Relaxed surfaces of Ir9In3Sn8K3 (R-3m)

Miller indices refer to the conventional cell with roughly a = 5.6 Å, c = 59.1 Å. A slab's termination, or an adsorbate's site, needn't be the most stable one. Unless it was free, the lattice is the bulk crystal's, which may come from another functional.

A (0001) slab (3 In, 9 Ir, 3 K and 8 Sn atoms), relaxed in r2SCAN+rVV10 with the first 12 atoms held:
23
Lattice="5.6438 0 0 -2.8219 4.8877 0 0 0 33.0467" pbc="T T F"
Ir 0 1.635 13.355
Ir -1.406 4.07 13.355
Ir 1.406 4.07 13.355
In 2.822 1.629 13.498
Sn 0 0 15.491
Sn 0 3.258 15.499
Ir 0 1.629 17.643
In 2.822 1.629 17.643
Ir -1.411 4.073 17.643
Ir 1.411 4.073 17.643
Sn 0 0 19.786
Sn 0 3.258 19.794
K 0 0 7.535
K 2.822 1.629 9.982
Sn 0 0 11.207
Sn 0 3.258 11.183
Ir 0 1.628 21.929
In 2.822 1.629 21.864
Ir -1.412 4.074 21.929
Ir 1.412 4.074 21.929
Sn 0 0 24.096
Sn 0 3.258 24.095
K 2.822 1.629 25.644

A (10-14) slab (9 In, 27 Ir, 9 K and 24 Sn atoms), relaxed in r2SCAN+rVV10 with the first 28 atoms held:
69
Lattice="5.6438 0 0 0 20.7738 0 0 0 29.2629" pbc="T T F"
In 2.822 2.402 12.201
Ir 0 2.54 12.162
Sn 2.822 12.123 12.421
Ir 1.406 14.404 12.528
Ir 4.238 14.404 12.528
Sn 0 16.694 12.627
Sn 0 5.124 13.018
K 2.822 8.854 13.501
Ir 0 19.241 13.501
In 2.822 19.241 13.501
Sn 0 12.584 13.985
Sn 0 1.013 14.376
Ir 1.406 3.303 14.474
Ir 4.238 3.303 14.474
Sn 2.822 5.584 14.581
Ir 0 15.168 14.84
In 2.822 15.305 14.801
Sn 0 17.709 15.723
K 0 7.239 15.75
Ir 1.411 20.007 15.822
Ir 4.233 20.007 15.822
Sn 2.822 1.532 15.92
K 2.822 12.001 15.893
In 0 3.935 16.842
Ir 2.822 4.073 16.803
Sn 0 13.656 17.062
Ir 1.416 15.937 17.169
Ir 4.228 15.937 17.169
Sn 0 14.741 6.299
Sn 2.822 16.758 6.348
K 0 0.103 7.349
Sn 2.822 13.051 7.612
Sn 2.822 3.228 8.244
Ir 1.49 15.334 8.332
Ir 4.154 15.334 8.332
Ir 2.822 17.668 8.808
In 0 17.537 9.07
Sn 2.822 20.168 9.584
Sn 0 3.92 9.693
Ir 1.496 1.707 9.961
Ir 4.148 1.707 9.961
K 0 10.922 10.083
Ir 2.822 13.688 10.166
In 0 14.149 10.243
K 2.822 5.743 10.795
Sn 2.822 16.196 11.101
Ir 1.433 18.482 11.212
Ir 4.211 18.482 11.212
Sn 0 20.727 11.275
Sn 2.822 18.232 17.209
Sn 2.822 6.591 17.946
In 0 20.707 18.009
Ir 2.822 20.75 18.139
K 0 10.644 18.83
Sn 2.822 14.347 18.862
Sn 2.822 2.511 19.06
Ir 1.336 4.699 19.135
Ir 4.307 4.699 19.135
In 0 17.073 19.269
Sn 0 7.133 19.5
Ir 2.822 16.986 19.477
Ir 1.277 0.702 20.247
Ir 4.367 0.702 20.247
Sn 2.822 19.351 20.535
Sn 0 2.928 20.902
K 0 14.535 21.228
In 2.822 5.114 21.449
Ir 0 5.431 21.476
K 2.822 8.341 21.647

A (01-12) slab (9 In, 27 Ir, 9 K and 24 Sn atoms), relaxed in r2SCAN+rVV10 with the first 23 atoms held:
69
Lattice="5.6438 0 0 0 19.9925 0 0 0 29.4657" pbc="T T F"
Sn 2.822 11.8 12.602
In 0 2.496 12.717
Ir 2.822 2.636 12.746
K 0 5.929 13.284
Sn 2.822 16.011 13.298
Ir 1.406 13.77 13.756
Ir 4.238 13.77 13.756
Sn 2.822 0.256 13.998
Sn 0 11.482 14.201
Ir 1.411 18.001 14.452
Ir 4.233 18.001 14.452
Sn 2.822 4.527 14.703
Sn 0 15.754 14.907
Ir 1.416 2.239 15.148
Ir 4.228 2.239 15.148
Sn 0 -0.002 15.607
K 2.822 10.08 15.621
Ir 0 13.374 16.159
In 2.822 13.514 16.188
Sn 0 4.209 16.302
K 0 7.606 16.863
Ir 0 17.603 16.863
In 2.822 17.603 16.863
K 2.822 6.231 7.044
Sn 0 12.919 7.571
In 2.822 3.124 8.022
Ir 0 3.397 7.966
Sn 0 16.861 8.577
Sn 0 0.997 8.937
Sn 2.822 12.374 9.061
Ir 1.326 14.613 9.133
Ir 4.317 14.613 9.133
Sn 0 5.391 9.646
Ir 1.317 18.823 9.802
Ir 4.327 18.823 9.802
Sn 2.822 16.629 9.979
Ir 1.339 2.998 10.364
Ir 4.304 2.998 10.364
Sn 2.822 0.834 10.738
K 0 11.106 10.66
K 2.822 8.434 10.886
Sn 2.822 4.983 11.331
Ir 2.822 14.137 11.297
In 0 14.365 11.514
Ir 2.822 18.411 12.016
In 0 18.402 12.169
In 2.822 1.621 17.367
Sn 0 11.025 17.538
Ir 0 1.907 17.639
Sn 0 15.221 18.121
K 2.822 4.795 18.377
Ir 1.461 13.028 18.544
Ir 4.182 13.028 18.544
Sn 0 19.358 18.861
Sn 2.822 10.644 19.122
Ir 1.463 17.164 19.245
Ir 4.181 17.164 19.245
Ir 1.518 1.328 19.761
Ir 4.126 1.328 19.761
Sn 2.822 14.909 19.966
Sn 0 3.483 20.136
Sn 2.822 19.16 20.623
Ir 2.822 12.5 20.935
In 0 12.844 20.913
K 0 9.582 21.134
Sn 2.822 2.698 21.604
In 0 16.831 21.599
Ir 2.822 16.853 21.672
K 2.822 5.931 22.447

A (01-12) slab (15 In, 45 Ir, 15 K and 40 Sn atoms), relaxed in r2SCAN+rVV10 with the first 23 atoms held:
115
Lattice="5.6438 0 0 0 19.9925 0 0 0 39.1103" pbc="T T F"
Sn 0 11.004 17.425
In 2.822 1.699 17.539
Ir 0 1.839 17.568
K 2.822 5.132 18.106
Sn 0 15.214 18.12
Ir 1.416 12.974 18.579
Ir 4.228 12.974 18.579
Sn 0 19.452 18.82
Sn 2.822 10.685 19.023
Ir 1.411 17.204 19.275
Ir 4.233 17.204 19.275
Sn 0 3.731 19.526
Sn 2.822 14.957 19.729
Ir 1.406 1.442 19.97
Ir 4.238 1.442 19.97
K 0 9.284 20.443
Sn 2.822 19.194 20.429
Ir 2.822 12.577 20.981
In 0 12.717 21.01
Sn 2.822 3.413 21.125
K 2.822 6.81 21.686
In 0 16.806 21.686
Ir 2.822 16.806 21.686
K 2.822 19.508 6.941
K 2.822 6.703 7.896
In 2.822 3.259 8.026
Ir 0 3.37 7.96
Sn 0 12.599 7.987
Sn 0 16.779 8.641
Sn 0 1.028 9.011
Ir 1.369 14.559 9.122
Ir 4.275 14.559 9.122
Sn 2.822 12.237 9.341
Sn 0 5.332 9.679
Ir 1.302 18.811 9.799
Ir 4.342 18.811 9.799
Sn 2.822 16.636 9.994
Ir 1.35 3.011 10.39
Ir 4.294 3.011 10.39
K 0 10.051 10.739
Sn 2.822 0.825 10.753
Sn 2.822 5.05 11.334
Ir 2.822 14.276 11.339
In 0 14.177 11.472
Ir 2.822 18.425 12.03
In 0 18.403 12.205
Sn 2.822 11.819 12.467
Ir 2.822 2.678 12.733
In 0 2.55 12.799
K 0 6.226 13.118
Sn 2.822 16.035 13.319
Ir 1.432 13.761 13.765
Ir 4.212 13.761 13.765
Sn 2.822 0.288 13.991
Sn 0 11.498 14.144
Ir 1.429 18.016 14.478
Ir 4.215 18.016 14.478
Sn 2.822 4.564 14.661
Sn 0 15.751 14.909
Ir 1.425 2.258 15.162
Ir 4.219 2.258 15.162
K 2.822 9.949 15.407
Sn 0 0.012 15.614
Ir 0 13.365 16.155
In 2.822 13.462 16.201
Sn 0 4.228 16.272
Ir 0 17.601 16.866
In 2.822 17.603 16.89
K 0 7.591 16.976
In 0 0.922 22.33
Sn 2.822 10.2 22.255
Ir 2.822 1.069 22.4
Sn 2.822 14.415 22.933
K 0 4.288 23.132
Ir 1.404 12.172 23.391
Ir 4.24 12.172 23.391
Sn 2.822 18.654 23.631
Sn 0 9.871 23.846
Ir 1.415 16.387 24.102
Ir 4.229 16.387 24.102
Sn 2.822 2.894 24.514
Sn 0 14.13 24.56
Ir 1.378 0.646 24.757
Ir 4.266 0.646 24.757
Sn 0 18.362 25.247
K 2.822 8.393 25.381
Ir 0 11.684 25.806
In 2.822 11.898 25.76
Sn 0 2.509 26.217
Ir 0 15.966 26.523
In 2.822 15.976 26.462
In 2.822 0.013 26.984
Ir 0 0.118 27.257
Sn 0 9.393 27.268
K 0 5.905 27.605
Sn 0 13.582 27.755
Ir 1.49 11.427 28.171
Ir 4.154 11.427 28.171
Sn 0 17.714 28.523
K 2.822 2.833 28.765
Sn 2.822 8.945 28.836
Ir 1.472 15.538 28.887
Ir 4.171 15.538 28.887
Ir 1.498 19.715 29.41
Ir 4.146 19.715 29.41
Sn 2.822 13.272 29.659
Sn 2.822 17.507 30.239
In 0 11.166 30.5
Ir 2.822 10.846 30.574
Sn 0 1.142 31.056
In 0 15.194 31.24
Ir 2.822 15.215 31.338
K 0 7.996 31.361
Sn 2.822 19.94 31.872
K 2.822 3.121 32.889

A (0001) slab (6 In, 18 Ir, 6 K and 16 Sn atoms), relaxed in r2SCAN+rVV10:
46
Lattice="5.6438 0 0 0 9.7753 0 0 0 35.2851" pbc="T T F"
K 0 1.621 7.838
K 0 6.516 9.442
K 2.822 1.63 10.287
Sn 0 3.348 11.182
Sn 2.822 4.958 11.196
Sn 2.822 8.076 11.196
Sn 0 9.685 11.182
Ir 0 1.629 13.277
Ir 1.422 4.069 13.357
Ir 4.222 4.069 13.357
In 0 6.517 13.409
Ir 2.822 6.517 13.419
Ir 1.422 8.965 13.357
Ir 4.222 8.965 13.357
In 2.822 1.629 13.557
Sn 0 0.015 15.477
Sn 0 3.244 15.477
Sn 2.822 4.875 15.515
Sn 2.822 8.159 15.515
Ir 0 1.629 17.643
In 2.822 1.629 17.643
Ir 1.399 4.068 17.642
Ir 4.245 4.068 17.642
In 0 6.517 17.643
Ir 2.822 6.517 17.643
Ir 1.399 8.966 17.643
Ir 4.245 8.966 17.643
Sn 0 0.015 19.808
Sn 0 3.244 19.808
Sn 2.822 4.875 19.77
Sn 2.822 8.159 19.77
In 2.822 1.629 21.728
Ir 1.422 4.069 21.928
Ir 4.222 4.069 21.928
In 0 6.517 21.877
Ir 2.822 6.517 21.867
Ir 1.422 8.964 21.928
Ir 4.222 8.964 21.928
Ir 0 1.629 22.008
Sn 0 3.349 24.103
Sn 2.822 4.958 24.09
Sn 2.822 8.076 24.089
Sn 0 9.686 24.103
K 2.822 1.629 24.998
K 0 6.518 25.843
K 0 1.638 27.447

A (20-25) slab (15 In, 45 Ir, 15 K and 40 Sn atoms), relaxed in r2SCAN+rVV10 with the first 41 atoms held:
115
Lattice="5.6438 0 0 -2.8219 40.2825 0 0 0 27.6028" pbc="T T F"
Sn 0 1.44 11.698
K 2.822 9.329 11.733
Sn 0 17.219 11.767
Ir 1.406 3.704 12.059
Ir 4.238 3.704 12.059
In 2.822 23.706 12.091
Ir 0 23.847 12.068
K 0 31.828 12.078
Sn 2.822 5.957 12.429
Sn 0 12.979 12.643
Sn 2.822 37.517 12.567
Ir 0 19.647 12.929
In 2.822 19.647 12.929
Ir -1.411 39.788 12.929
Ir 1.411 39.788 12.929
Sn 0 26.315 13.216
Sn 2.822 1.778 13.292
Sn 2.822 33.337 13.43
K 0 7.467 13.781
Ir 0 15.447 13.791
In 2.822 15.588 13.767
Ir -1.406 35.59 13.799
Ir 1.406 35.59 13.799
Sn 0 22.076 14.092
K 2.822 29.965 14.126
Sn 0 37.854 14.161
In 0 4.059 14.485
Ir 2.822 4.2 14.462
K 2.822 12.18 14.471
Ir -1.406 24.339 14.453
Ir 1.406 24.339 14.453
Sn 2.822 26.593 14.822
Sn 0 17.87 14.96
Sn 0 33.614 15.036
In 0 0 15.323
Ir 2.822 0 15.323
Ir -1.411 20.141 15.323
Ir 1.411 20.141 15.323
Sn 2.822 6.668 15.609
Sn 2.822 22.413 15.685
Sn 0 13.69 15.823
Sn 0 36.575 7.691
K -0.001 28.716 7.954
In 0 18.719 8.243
Ir 2.822 18.758 8.214
Sn -0.001 0.697 8.304
K 2.823 5.771 8.409
Sn 2.822 25.16 8.428
Sn 0 32.477 8.384
Ir -1.277 38.825 8.359
Ir 1.277 38.825 8.36
K 0 11.619 8.777
Ir 2.823 14.504 9.017
In 0 14.834 9.066
Sn 2.822 21.131 9.183
Ir -1.288 34.708 9.164
Ir 1.289 34.708 9.165
Sn 2.822 36.875 9.259
Ir 0 2.942 9.615
In 2.822 2.85 9.814
Ir -1.462 23.35 9.807
Ir 1.462 23.35 9.807
Sn 0 25.612 9.874
Sn 2.822 32.649 9.92
Sn 2.822 16.865 10.041
Ir 2.821 39.3 10.53
Sn 0.001 5.481 10.593
Ir 1.451 19.15 10.58
Ir 4.192 19.15 10.58
In 0 39.334 10.67
Sn 0 21.369 10.846
Sn 2.822 12.69 10.857
K 2.822 27.308 11.264
Ir 2.822 35.079 11.361
Ir 1.435 14.964 11.454
Ir 4.207 14.964 11.455
In 0 35.316 11.487
Ir 1.457 15.957 16.141
Ir 4.188 15.956 16.142
In 2.822 36.153 16.065
Ir 0 36.062 16.219
Sn 2.822 2.443 16.531
Sn 2.822 18.3 16.714
K 0 27.804 16.679
Ir 1.386 4.69 16.785
Ir 4.258 4.69 16.785
In 0 24.465 16.75
Ir 2.822 24.926 16.885
K 2.822 32.635 16.98
K -0.001 10.45 17.061
Sn 0 6.95 17.421
Sn 0 38.524 17.447
Ir 1.351 0.462 17.593
Ir 4.293 0.462 17.593
Sn 2.821 14.013 17.566
In 0 20.658 17.694
Ir 2.821 20.814 17.711
Sn 0 2.704 18.155
In 0 16.737 18.373
Sn 0 34.26 18.4
Ir -1.481 36.516 18.415
Ir 1.481 36.516 18.415
Ir 2.821 16.439 18.535
Sn 2.822 27.106 18.631
Sn 2.822 38.789 18.794
Ir -1.263 25.037 19.069
Ir 1.264 25.037 19.069
In 2.822 4.75 19.169
Ir 0 5.049 19.209
Sn 2.822 22.929 19.161
K 2.821 7.93 19.616
Sn 2.822 34.724 19.854
K -0.002 13.93 19.968
K 0 30.869 20.256
Sn 0 26.852 20.466

A (10-11) slab (9 In, 27 Ir, 9 K and 24 Sn atoms), relaxed in r2SCAN+rVV10 with the first 25 atoms held:
69
Lattice="5.6438 0 0 -2.8219 19.7923 0 0 0 29.7099" pbc="T T F"
K 2.822 12.194 12.188
Sn 2.822 6.585 12.651
Sn 2.822 2.27 13.007
Sn 0 17.782 13.361
Ir 1.416 4.474 13.64
Ir 4.228 4.474 13.64
Sn 0 13.529 13.712
Ir 1.411 0.201 13.996
Ir 4.233 0.201 13.996
K 0 10.097 13.996
Sn 0 6.666 14.279
Ir -1.416 15.721 14.352
Ir 1.416 15.721 14.352
Sn 0 2.412 14.63
Sn 2.822 17.925 14.984
Sn 2.822 13.61 15.34
K 2.822 8.001 15.804
In 2.822 4.533 16.09
Ir 0 4.676 16.084
Ir 0 0.402 16.431
In 2.822 0.402 16.431
Ir 2.822 15.921 16.778
In 0 16.064 16.772
K 0 12.596 17.059
Sn 0 6.987 17.522
K 2.822 9.545 7.667
Sn 0 6.092 7.771
Sn 0 1.9 8.328
Sn 2.822 13.206 8.71
Sn 2.822 17.386 8.667
Ir 1.334 4.11 8.945
Ir 4.309 4.11 8.945
Sn 2.822 6.321 9.29
Ir -1.49 19.603 9.293
Ir 1.49 19.603 9.293
Sn 2.822 2.006 9.675
Ir -1.492 15.307 9.655
Ir 1.492 15.307 9.655
Sn 0 17.5 10.016
Sn 0 13.146 10.263
K 0 7.89 10.842
Ir 2.822 4.276 11.192
In 0 4.198 11.333
Ir 0 19.785 11.536
In 0 0.013 11.684
Ir 0 15.501 11.882
In 2.822 15.683 12.023
Sn 0 2.668 17.879
Sn 2.822 18.208 18.226
Ir 1.427 4.88 18.472
Ir 4.217 4.88 18.472
Sn 2.822 13.999 18.719
Ir 1.439 0.6 18.826
Ir 4.204 0.6 18.826
Ir -1.362 16.196 19.183
Ir 1.362 16.196 19.183
Sn 2.822 7.05 19.341
K 2.822 10.582 19.352
Sn 2.822 2.818 19.551
Sn 0 18.4 20.061
Sn 0 14.054 20.362
In 0 4.659 20.867
Ir 2.822 5.011 20.937
In 0 0.881 21.205
Ir 2.822 0.888 21.256
In 2.822 16.655 21.511
K 0 7.796 21.592
Ir 0 16.316 21.626
K 2.822 13.656 22.746

A (02-21) slab (15 In, 45 Ir, 15 K and 40 Sn atoms), relaxed in r2SCAN+rVV10 with the first 38 atoms held:
115
Lattice="5.6438 0 0 -2.8219 39.4839 0 0 0 27.6267" pbc="T T F"
In 2.822 3.939 11.614
Ir 0 4.082 11.625
Ir -1.406 23.824 11.617
Ir 1.406 23.824 11.617
K 2.822 7.416 11.757
Sn 2.822 13.04 11.989
Sn 2.822 17.365 12.168
Sn 2.822 21.656 12.345
Sn 2.822 25.92 12.521
K 2.822 29.361 12.663
Sn 2.822 32.801 12.806
Sn 2.822 37.065 12.982
Sn 0 1.873 13.159
Sn 0 6.198 13.338
K 0 11.822 13.57
Ir 2.822 15.156 13.702
In 0 15.299 13.713
Ir -1.406 34.897 13.71
Ir 1.406 34.897 13.71
In 0 19.439 13.884
Ir 2.822 19.439 13.884
Ir -1.411 39.181 13.884
Ir 1.411 39.181 13.884
Ir 1.406 3.981 14.058
Ir 4.238 3.981 14.058
In 0 23.58 14.055
Ir 2.822 23.723 14.067
K 0 27.057 14.199
Sn 0 32.681 14.431
Sn 0 37.006 14.61
Sn 2.822 1.813 14.787
Sn 2.822 6.078 14.963
K 2.822 9.518 15.105
Sn 2.822 12.958 15.247
Sn 2.822 17.223 15.423
Sn 2.822 21.514 15.601
Sn 2.822 25.839 15.779
K 2.822 31.463 16.012
K 2.822 35.859 6.178
K 2.818 12.895 7.665
Sn 0 33.168 7.708
Sn 0 37.313 8.267
Sn 2.822 6.351 8.419
Sn 2.822 2.103 8.458
K 2.822 26.961 8.646
Ir 0.001 15.423 8.84
In 2.822 15.786 8.983
Ir -1.318 35.119 8.983
Ir 1.318 35.12 8.983
K -0.004 9.643 9.139
Ir 0 19.616 9.059
In 2.822 19.61 9.1
In 2.822 23.692 9.233
Ir 0 23.967 9.209
Ir -1.341 39.405 9.163
Ir 1.341 39.406 9.163
Ir 1.473 4.224 9.303
Ir 4.172 4.224 9.303
Sn 2.822 32.898 9.29
Sn 2.822 37.227 9.689
Sn 0 2.052 9.811
Sn 0 6.34 9.988
Sn -0.001 13.187 10.148
Sn 0 17.445 10.469
Sn 0 21.723 10.554
Sn 0 26.031 10.791
K 0 31.629 10.915
Ir 2.822 34.99 11.222
Ir 1.385 15.241 11.309
Ir 4.258 15.242 11.309
In 0 35.136 11.401
Ir 2.822 39.304 11.422
Ir -1.381 19.553 11.49
Ir 1.381 19.553 11.491
In 0 39.304 11.556
In 2.822 34.962 16.044
Ir 1.373 15.066 16.106
Ir 4.272 15.067 16.106
Ir -0.001 34.79 16.167
In 2.822 39.08 16.213
Ir -1.381 19.323 16.279
Ir 1.381 19.323 16.279
Ir 0 39.072 16.348
In 0 3.738 16.367
Ir 2.822 3.89 16.541
Ir -1.385 23.641 16.46
Ir 1.386 23.639 16.46
K 0 7.235 16.862
Sn 0 12.823 16.971
Sn 0 17.161 17.236
Sn 0 21.436 17.289
Sn 0.002 25.69 17.632
Sn 0 32.553 17.813
Sn 0 36.838 17.957
Sn 2.822 1.643 18.132
Ir -1.498 34.676 18.421
Ir 1.497 34.676 18.421
Sn 2.822 5.944 18.489
Ir 0 14.89 18.534
In 2.822 15.151 18.478
Ir -1.488 38.961 18.6
Ir 1.488 38.961 18.6
Ir 0 19.279 18.713
In 2.822 19.283 18.671
K 0.011 29.236 18.654
Ir 1.317 3.742 18.763
Ir 4.326 3.742 18.763
In 2.821 23.101 18.782
Ir -0.002 23.451 18.93
K 2.822 11.909 19.227
Sn 2.822 36.785 19.328
Sn 2.822 32.556 19.363
Sn 0 1.57 19.534
Sn 0 5.654 20.06
K 2.834 25.943 20.207
